Relaxed structures from a DFT study of Cl substituting for Al at the metastable form of the coincidence interface of Al3Sc(111) with N-terminated wurtzite AlN(000-1)

They can include metastable forms and reference structures, such as a clean host or a free molecule. Learned potentials proposed many of the starting structures, and made any amorphous part.

A slab (Al133N52Sc27, net moment 6.4 μB), relaxed in r2SCAN with the first 42 atoms held:
212
Lattice="11.5584 0 0 -5.7792 10.0099 0 0 0 37.69" pbc="T T F"
N 8.051 0.807 13.53
N -0.331 1.564 13.531
Al 9.42 2.101 13.467
N 8.975 3.933 13.534
N 4.977 0.054 13.588
N 2.796 2.352 13.649
N 5.889 3.166 13.575
N 0.543 4.616 13.584
N 3.635 5.432 13.571
N -1.694 6.969 13.589
N 1.389 7.705 13.645
N 4.478 8.525 13.577
N -3.926 9.286 13.589
N 6.724 6.248 13.651
Al 3.196 0.533 14.184
Al 6.301 1.373 14.181
Al 0.986 2.839 14.209
Al 4.128 3.683 14.192
Al 7.207 4.435 14.203
Al -1.216 5.163 14.187
Al 1.875 5.885 14.189
Al 4.902 6.737 14.185
Al -3.457 7.501 14.184
Al -0.384 8.271 14.18
Al 2.717 9.033 14.196
Al 5.828 9.775 14.185
Al -2.169 7.077 16.733
Al -3.611 9.604 16.727
Al -0.705 9.588 16.729
Al 6.504 2.029 16.802
Al 0.692 2.117 16.83
Sc 3.564 2.085 16.826
Al 5.026 4.549 16.766
Al 7.94 4.536 16.832
Al -0.761 4.61 16.803
Al 2.16 4.64 16.764
Sc 6.538 7.043 16.824
Sc 0.753 7.132 16.829
Al 3.672 7.075 16.76
Al 2.222 9.6 16.828
Al 5.111 9.616 16.797
Sc 9.395 2.08 16.916
N 3.197 0.56 6.543
N 4.081 3.641 6.535
N 1.849 5.937 6.541
N 4.965 6.726 6.503
N -3.476 7.491 6.544
N -0.371 8.258 6.521
N 6.308 1.321 6.555
N 0.955 2.856 6.59
N 7.194 4.409 6.555
N -1.257 5.18 6.568
N 2.743 9.027 6.561
N 5.852 9.805 6.616
Al 5.026 0.026 6.837
N 9.418 2.099 6.815
Al -1.644 6.962 6.844
Al 4.573 8.498 6.846
Al 8.044 0.843 6.875
Al -0.339 1.572 6.861
Al 2.69 2.372 6.864
Al 5.875 3.063 6.859
Al 9.017 3.919 6.877
Al 0.475 4.614 6.851
Al 3.677 5.483 6.854
Al 6.685 6.227 6.853
Al 1.35 7.754 6.86
Al -3.972 9.305 6.879
N 4.938 0.047 8.812
Al 9.409 2.093 8.834
N 2.799 2.339 8.799
N 5.852 3.176 8.799
N 0.547 4.693 8.817
N 3.614 5.412 8.801
N 6.763 6.225 8.794
N -1.725 6.995 8.816
N 1.422 7.725 8.798
N 4.48 8.504 8.817
N -3.886 9.273 8.816
N 8.061 0.766 8.89
N 8.933 3.926 8.89
N -0.35 1.591 8.966
Al 6.276 1.336 9.184
Al 0.999 2.884 9.187
Al -1.245 5.202 9.196
Al 4.957 6.719 9.204
Al -0.377 8.264 9.207
Al 5.85 9.776 9.174
Al 3.201 0.551 9.296
Al 4.082 3.639 9.289
Al 7.175 4.444 9.291
Al 1.856 5.946 9.293
Al -3.467 7.489 9.296
Al 2.736 8.998 9.297
N 6.266 1.353 11.15
N 3.184 0.56 11.219
N 1.027 2.88 11.164
N 4.085 3.642 11.205
N 7.165 4.452 11.204
N -1.225 5.2 11.16
N 1.861 5.949 11.211
N 4.964 6.714 11.17
N -3.479 7.484 11.22
N -0.361 8.263 11.181
N 2.719 8.991 11.211
N 5.865 9.748 11.152
Al 8.03 0.789 11.545
Al -0.316 1.567 11.462
N 9.405 2.106 11.456
Al 4.971 0.05 11.641
Al 8.966 3.957 11.552
Al 0.534 4.645 11.644
Al -1.687 6.975 11.644
Al 4.513 8.511 11.64
Al 2.766 2.359 11.68
Al 5.865 3.14 11.658
Al 3.639 5.439 11.653
Al 6.725 6.234 11.682
Al 1.392 7.724 11.68
Al -3.934 9.283 11.658
Sc 0.757 0.441 19.227
Al 3.627 0.398 19.17
Sc 6.516 0.378 19.221
Al 9.42 0.395 19.203
Al -0.712 2.944 19.206
Al 2.159 2.945 19.174
Al 5.07 2.906 19.155
Al 7.926 2.907 19.206
Sc -2.197 5.431 19.223
Al 0.717 5.419 19.154
Sc 3.619 5.42 19.227
Al 6.493 5.392 19.174
Al -3.596 7.937 19.171
Al -0.732 7.923 19.171
Al 2.206 7.92 19.173
Al 5.073 7.933 19.153
Al -0.703 1.249 21.567
Al 5.065 1.241 21.562
Al 7.952 1.24 21.564
Al 2.18 1.252 21.567
Sc 6.502 3.746 21.553
Al -2.164 3.76 21.566
Sc 0.732 3.761 21.551
Al 3.619 3.755 21.567
Al 5.065 6.247 21.564
Al -3.609 6.255 21.561
Al -0.718 6.258 21.554
Al 2.182 6.253 21.56
Sc 3.632 8.749 21.55
Al -5.038 8.761 21.562
Sc -2.158 8.755 21.551
Al 0.733 8.753 21.559
Al 0.735 2.078 23.924
Sc 3.625 2.081 23.95
Al 6.51 2.08 23.919
Sc 9.402 2.083 23.93
Al -0.712 4.587 23.922
Al 2.178 4.587 23.921
Al 5.073 4.581 23.924
Al 7.956 4.582 23.921
Al -2.157 7.093 23.927
Sc 0.728 7.088 23.93
Al 3.629 7.08 23.913
Sc 6.519 7.085 23.936
Al -3.592 9.588 23.933
Al -0.719 9.586 23.926
Al 2.172 9.59 23.914
Al 5.076 9.589 23.922
Sc 0.735 0.41 26.295
Al 3.63 0.402 26.336
Sc 6.508 0.413 26.254
Al 9.397 0.43 26.285
Al -0.714 2.92 26.288
Al 2.177 2.916 26.302
Al 5.083 2.91 26.31
Al 7.958 2.918 26.3
Sc -2.149 5.424 26.26
Al 0.731 5.429 26.302
Sc 3.641 5.419 26.276
Al 6.526 5.417 26.312
Al -3.581 7.93 26.321
Al -0.718 7.922 26.332
Al 2.158 7.915 26.274
Al 5.081 7.921 26.281
Al 8.018 1.272 28.634
Al 9.37 3.743 28.604
Sc 0.714 3.761 28.647
Al 2.245 6.202 28.601
Sc 3.606 8.737 28.569
Al -0.701 1.234 28.67
Al 2.146 1.239 28.692
Al 5.151 1.196 28.749
Sc 6.488 3.737 28.69
Al 3.633 3.764 28.666
Al -3.575 6.246 28.679
Al 5.079 6.246 28.69
Al -0.731 6.269 28.714
Al 0.735 8.714 28.651
Al -5.047 8.773 28.716
Sc -2.18 8.779 28.807
Al 0.964 7.032 30.805
Al 9.545 2.246 30.912
Al 0.752 2.09 31.036
Sc 3.624 2.087 30.968
Al 2.275 4.604 31.003
Al 8.297 4.695 30.997
Al 3.685 7.122 31.034
Sc 6.639 7.062 31.044
Al 5.015 9.644 31.042
Sc 2.03 9.781 31.048
Al 4.96 4.712 31.089
Al -3.847 9.747 31.151
